Relaxed crystal structures

NaBiO3 (Pm-3m), relaxed in r2SCAN:
{"group": "Pm-3m", "cell": {"a": 4.135}, "sites": [["Na", "1b", 0.5, 0.5, 0.5], ["Bi", "1a", 0, 0, 0], ["O", "3d", 0.5, 0, 0]]}

RbSbO3 (Fd-3m), relaxed in r2SCAN:
{"group": "Fd-3m", "origin": 2, "cell": {"a": 10.635}, "sites": [["Rb", "16c", 0, 0, 0], ["Sb", "16d", 0.5, 0.5, 0.5], ["O", "48f", 0.4345, 0.125, 0.125]]}

RbSbO3 (I41md), relaxed in r2SCAN:
{"group": "I4_1md", "cell": {"a": 7.526, "c": 10.578}, "sites": [["Rb", "8b", 0, 0.2808, 0.139], ["Sb", "8b", 0, 0.2497, 0.619], ["O", "4a", 0, 0, 0.3019], ["O", "4a", 0, 0, 0.6846], ["O", "16c", 0.3082, 0.3104, -0.0048]]}

LiBiO3 (Pnma), relaxed in r2SCAN:
{"group": "Pnma", "cell": {"a": 5.508, "b": 7.833, "c": 5.382}, "sites": [["Li", "4c", 0.0213, 0.25, 1.0105], ["Bi", "4b", 0, 0, 0.5], ["O", "4c", 0.4224, 0.25, 0.1339], ["O", "8d", 0.3257, 0.0702, 0.6663]]}
